Relaxed structures: Pnma P2O5(100) on F-43m AlSb(110)

3 cells of P2O5(100) on 4 of AlSb(110), with [011] along [1-10]; the film is strained by +3.0% and +0.3% in the plane and −1.7% along its normal. The learned potential PET-MAD placed the film on the substrate, for up to three pairs of terminations. DFT then relaxed up to 6 Å on each side of the interface, with the rest of the substrate held and the rest of the film rigid, and the same atoms of each slab alone.

The interface (44 Al, 120 O, 48 P and 44 Sb atoms), relaxed in r2SCAN+rVV10:
256
Lattice="8.7189 0 0 0 12.3304 0 0 0 56" pbc="T T F"
Sb 2.175 1.735 6.767
Sb 6.535 1.735 6.767
Sb 2.175 7.9 6.767
Sb 6.535 7.9 6.767
Al 4.353 0.486 7.577
Al 8.712 0.486 7.577
Al 4.353 6.652 7.577
Al 8.712 6.652 7.577
Al 2.182 3.056 9.094
Al 6.542 3.056 9.094
Al 2.182 9.221 9.094
Al 6.542 9.221 9.094
Sb 0.002 4.606 9.233
Sb 4.361 4.606 9.233
Sb 0.002 10.772 9.233
Sb 4.361 10.772 9.233
Sb 2.181 1.57 11.347
Sb 6.541 1.57 11.347
Sb 2.181 7.736 11.347
Sb 6.541 7.736 11.347
Al 4.359 0.02 11.393
Al 8.718 0.02 11.393
Al 4.359 6.186 11.393
Al 8.718 6.186 11.393
Al 2.18 3.083 13.55
Al 6.539 3.083 13.55
Sb 0 4.624 13.55
Sb 4.359 4.624 13.55
Al 2.18 9.248 13.55
Al 6.539 9.248 13.55
Sb 0 10.789 13.55
Sb 4.359 10.789 13.55
Al 0 0 15.729
Al 4.359 0 15.729
Sb 2.18 1.541 15.729
Sb 6.539 1.541 15.729
Al 0 6.165 15.729
Al 4.359 6.165 15.729
Sb 2.18 7.707 15.729
Sb 6.539 7.707 15.729
Al 2.18 3.083 17.909
Al 6.539 3.083 17.909
Sb 0 4.624 17.909
Sb 4.359 4.624 17.909
Al 2.18 9.248 17.909
Al 6.539 9.248 17.909
Sb 0 10.789 17.909
Sb 4.359 10.789 17.909
Al 0 0 20.089
Al 4.359 0 20.089
Sb 2.18 1.541 20.089
Sb 6.539 1.541 20.089
Al 0 6.165 20.089
Al 4.359 6.165 20.089
Sb 2.18 7.707 20.089
Sb 6.539 7.707 20.089
Al 2.18 3.083 22.269
Al 6.539 3.083 22.269
Sb 0 4.624 22.269
Sb 4.359 4.624 22.269
Al 2.18 9.248 22.269
Al 6.539 9.248 22.269
Sb 0 10.789 22.269
Sb 4.359 10.789 22.269
Sb 6.507 1.417 24.36
Sb 2.172 1.499 24.442
Al 0.013 6.241 24.412
Al 4.347 6.207 24.405
Sb 2.193 7.783 24.486
Sb 6.527 7.756 24.488
Al 4.317 12.227 24.529
Al 0.003 12.27 24.462
Al 6.565 3.039 26.419
Sb 4.363 4.51 26.468
Sb 8.685 4.575 26.475
Al 2.138 3.034 26.624
Sb 8.7 10.721 26.684
Al 2.167 9.168 26.808
Al 6.494 9.175 26.787
Sb 4.341 10.791 26.854
Al 0.054 0.519 28.236
Al 4.35 6.431 28.229
Al 8.45 6.075 28.621
Al 4.461 0.501 28.66
Sb 6.652 1.964 28.804
Sb 2.015 7.418 28.828
Sb 2.179 1.843 29.002
Sb 6.452 7.774 29.087
O 8.244 4.872 30.369
O 4.823 0.134 30.638
O 2.362 9.584 30.971
P 8.6 4.41 31.708
P 5.539 0.113 31.909
O 8.506 2.829 31.92
O 6.992 0.766 31.972
P 2.748 8.66 32.012
O 1.352 4.851 32.082
O 2.644 7.036 32.064
O 2.812 2.287 32.172
O 5.707 6.413 32.218
O 8.593 10.277 32.317
O 5.765 10.953 32.337
O 4.287 8.838 32.401
P 7.836 1.764 32.917
O 7.731 4.95 32.915
P 2.092 5.905 33.041
O 4.775 0.814 33.097
O 0.367 0.849 33.269
P 3.5 1.757 33.322
O 3.393 5.037 33.344
P 6.469 5.844 33.302
P 5.034 9.899 33.286
O 1.942 8.984 33.369
P 0.637 9.876 33.475
O 6.298 9.032 33.614
O 7.082 2.33 34.013
O 2.659 0.779 34.25
O 5.685 4.812 34.231
O 1.292 6.351 34.16
O 4.183 2.837 34.265
O 7.179 6.851 34.311
O 4.232 10.532 34.311
O 1.246 11.087 34.32
P 1.171 0.311 34.535
O 8.584 8.914 34.488
P 4.187 4.399 34.551
P 7.136 8.376 34.753
O 1.284 3.321 34.98
O 4.202 7.417 34.995
O 7.087 11.502 34.996
O 0.725 0.66 35.875
O 3.767 4.696 35.913
O 6.706 8.599 36.127
P 0.886 3.601 36.352
P 3.794 7.709 36.362
P 6.696 11.821 36.362
O 6.671 1.041 36.667
O 8.132 3.137 36.701
O 0.858 5.151 36.667
O 2.319 7.247 36.701
O 3.765 9.261 36.667
O 5.226 11.358 36.701
O 3.781 1.518 36.784
O 6.688 5.628 36.784
O 0.875 9.738 36.784
O 1.744 3.005 37.535
O 4.65 7.115 37.535
O 7.557 11.225 37.535
P 7.364 2.099 37.622
P 1.551 6.209 37.622
P 4.457 10.319 37.622
P 3.006 2.101 37.851
O 6.105 3.007 37.939
P 5.912 6.211 37.851
O 0.293 7.117 37.939
P 0.1 10.321 37.851
O 3.199 11.227 37.939
O 8.142 1.518 38.687
O 2.329 5.628 38.687
O 5.235 9.738 38.687
O 2.313 1.045 38.804
O 3.772 3.142 38.771
O 5.219 5.156 38.804
O 6.679 7.252 38.771
O 8.125 9.266 38.804
O 0.866 11.362 38.771
P 5.245 3.603 39.103
P 8.151 7.713 39.103
P 2.338 11.823 39.103
O 5.232 0.528 39.453
O 8.138 4.639 39.453
O 2.325 8.749 39.453
O 5.657 3.298 40.466
O 8.563 7.408 40.466
O 2.751 11.518 40.466
P 5.639 0.206 40.812
P 8.546 4.316 40.812
P 2.733 8.426 40.812
O 7.111 0.667 41.146
O 8.567 2.765 41.11
O 1.298 4.778 41.146
O 2.754 6.875 41.11
O 4.204 8.888 41.146
O 5.661 10.985 41.11
O 2.752 2.285 41.226
O 5.659 6.395 41.226
O 8.565 10.505 41.226
O 4.786 0.801 41.983
O 7.693 4.911 41.983
O 1.88 9.021 41.983
P 7.882 1.705 42.066
P 2.07 5.815 42.066
P 4.976 9.925 42.066
P 3.526 1.708 42.297
P 6.432 5.819 42.297
P 0.62 9.929 42.297
O 0.425 0.801 42.385
O 3.331 4.911 42.385
O 6.237 9.021 42.385
O 7.106 2.285 43.132
O 1.294 6.395 43.132
O 4.2 10.505 43.132
O 2.753 0.671 43.216
O 5.659 4.781 43.216
O 8.566 8.891 43.216
O 4.213 2.767 43.254
O 7.119 6.877 43.254
O 1.306 10.987 43.254
P 1.284 0.206 43.559
P 4.19 4.316 43.559
P 7.097 8.427 43.559
O 1.31 3.267 43.939
O 4.216 7.377 43.939
O 7.122 11.487 43.939
O 0.884 0.503 44.928
O 3.79 4.613 44.928
O 6.697 8.723 44.928
P 0.886 3.567 45.298
P 3.792 7.677 45.298
P 6.698 11.787 45.298
O 6.662 1.006 45.601
O 8.132 3.088 45.606
O 0.849 5.116 45.601
O 2.319 7.198 45.606
O 3.756 9.226 45.601
O 5.226 11.308 45.606
O 3.753 1.536 45.731
O 6.66 5.646 45.731
O 0.847 9.756 45.731
O 1.712 2.985 46.505
O 4.619 7.095 46.505
O 7.525 11.205 46.505
P 7.315 2.103 46.555
P 1.503 6.213 46.555
P 4.409 10.323 46.555
P 2.977 2.087 46.819
O 6.031 3.009 46.775
P 5.883 6.197 46.819
O 0.218 7.119 46.775
P 0.071 10.307 46.819
O 3.124 11.229 46.775
O 8.022 1.601 47.708
O 2.209 5.711 47.708
O 5.116 9.821 47.708
O 2.302 1.019 47.783
O 3.76 3.079 47.782
O 5.209 5.129 47.783
O 6.666 7.189 47.782
O 8.115 9.239 47.783
O 0.853 11.299 47.782
P 5.258 3.557 48.056
P 8.164 7.667 48.056
P 2.352 11.777 48.056
O 5.765 3.2 49.354
O 8.671 7.31 49.354
O 2.859 11.421 49.354

The strained slab of Pnma P2O5(100) alone (120 O and 48 P atoms), relaxed in r2SCAN+rVV10:
168
Lattice="8.7189 0 0 0 12.3304 0 0 0 32" pbc="T T F"
O 5.034 0.352 6.613
O 7.942 4.462 6.614
O 2.129 8.574 6.613
P 8.453 4.105 7.909
P 2.64 8.215 7.907
P 5.546 12.325 7.907
O 7.043 0.48 8.178
O 8.502 2.531 8.182
O 1.231 4.591 8.18
O 2.691 6.642 8.183
O 4.138 8.7 8.178
O 5.595 10.752 8.183
O 2.766 1.96 8.268
O 5.674 6.071 8.27
O 8.58 10.181 8.268
P 7.824 1.467 9.143
P 2.012 5.579 9.145
P 4.918 9.687 9.144
O 4.767 0.544 9.188
O 7.675 4.655 9.189
O 1.862 8.765 9.187
P 3.484 1.451 9.413
P 6.391 5.561 9.413
P 0.578 9.671 9.411
O 0.367 0.57 9.466
O 3.274 4.681 9.469
O 6.181 8.79 9.468
O 7.046 2.018 10.23
O 1.234 6.127 10.233
O 4.141 10.239 10.231
O 2.67 0.462 10.359
O 4.139 2.546 10.367
O 5.576 4.573 10.361
O 7.046 6.656 10.367
O 8.483 8.684 10.36
O 1.233 10.766 10.364
P 4.103 4.096 10.672
P 7.009 8.206 10.671
P 1.196 12.316 10.669
O 1.209 3.045 11.034
O 4.115 7.154 11.033
O 7.021 11.264 11.034
O 0.773 0.284 12.03
O 3.678 4.395 12.032
O 6.585 8.505 12.032
P 0.809 3.344 12.401
P 3.715 7.455 12.401
P 6.621 11.565 12.401
O 6.594 0.785 12.709
O 8.055 2.882 12.744
O 0.781 4.895 12.709
O 2.242 6.992 12.744
O 3.687 9.005 12.709
O 5.149 11.102 12.744
O 3.704 1.262 12.826
O 6.61 5.372 12.826
O 0.798 9.482 12.826
O 1.667 2.749 13.577
O 4.573 6.859 13.577
O 7.479 10.969 13.577
P 7.287 1.843 13.664
P 1.474 5.953 13.664
P 4.38 10.063 13.664
P 2.929 1.845 13.893
P 5.835 5.955 13.893
P 0.022 10.065 13.893
O 6.028 2.751 13.981
O 0.215 6.861 13.981
O 3.122 10.971 13.981
O 8.064 1.262 14.729
O 2.252 5.372 14.729
O 5.158 9.482 14.729
O 2.236 0.79 14.846
O 3.695 2.886 14.813
O 5.142 4.9 14.846
O 6.601 6.996 14.813
O 8.048 9.01 14.846
O 0.789 11.106 14.813
P 5.167 3.347 15.146
P 8.074 7.457 15.146
P 2.261 11.568 15.146
O 5.154 0.273 15.495
O 8.061 4.383 15.495
O 2.248 8.493 15.495
O 5.58 3.042 16.508
O 8.486 7.152 16.508
O 2.673 11.262 16.508
P 8.468 4.06 16.854
P 2.656 8.17 16.854
P 5.562 12.28 16.854
O 7.033 0.412 17.188
O 8.49 2.509 17.153
O 1.221 4.522 17.188
O 2.677 6.619 17.153
O 4.127 8.632 17.188
O 5.583 10.729 17.153
O 2.675 2.029 17.268
O 5.581 6.139 17.268
O 8.488 10.249 17.268
O 4.709 0.545 18.025
O 7.615 4.655 18.025
O 1.803 8.766 18.025
P 7.805 1.449 18.108
P 1.992 5.559 18.108
P 4.899 9.669 18.108
P 3.449 1.453 18.339
P 6.355 5.563 18.339
P 0.542 9.673 18.339
O 0.347 0.545 18.427
O 3.254 4.656 18.427
O 6.16 8.766 18.427
O 7.029 2.029 19.174
O 1.216 6.139 19.174
O 4.123 10.249 19.174
O 2.676 0.415 19.258
O 4.135 2.511 19.296
O 5.582 4.525 19.258
O 7.042 6.621 19.296
O 8.489 8.635 19.258
O 1.229 10.731 19.296
P 4.113 4.061 19.601
P 7.019 8.171 19.601
P 1.207 12.281 19.601
O 1.233 3.011 19.981
O 4.139 7.121 19.981
O 7.045 11.231 19.981
O 0.807 0.247 20.97
O 3.713 4.357 20.97
O 6.62 8.467 20.97
P 0.808 3.311 21.34
P 3.715 7.421 21.34
P 6.621 11.531 21.34
O 6.585 0.75 21.643
O 8.055 2.833 21.648
O 0.772 4.861 21.643
O 2.242 6.943 21.648
O 3.679 8.971 21.643
O 5.148 11.053 21.648
O 3.676 1.28 21.774
O 6.582 5.39 21.774
O 0.77 9.5 21.774
O 1.635 2.729 22.547
O 4.542 6.839 22.547
O 7.448 10.949 22.547
P 7.238 1.847 22.597
P 1.426 5.957 22.597
P 4.332 10.068 22.597
O 5.953 2.753 22.817
O 0.141 6.864 22.817
O 3.047 10.974 22.817
P 2.9 1.831 22.861
P 5.806 5.941 22.861
P 8.713 10.052 22.861
O 7.945 1.345 23.75
O 2.132 5.455 23.75
O 5.038 9.565 23.75
O 2.225 0.763 23.826
O 3.682 2.823 23.825
O 5.131 4.873 23.826
O 6.588 6.933 23.825
O 8.038 8.983 23.826
O 0.776 11.043 23.825
P 5.181 3.301 24.099
P 8.087 7.411 24.099
P 2.274 11.521 24.099
O 5.688 2.944 25.396
O 8.594 7.055 25.396
O 2.781 11.165 25.396
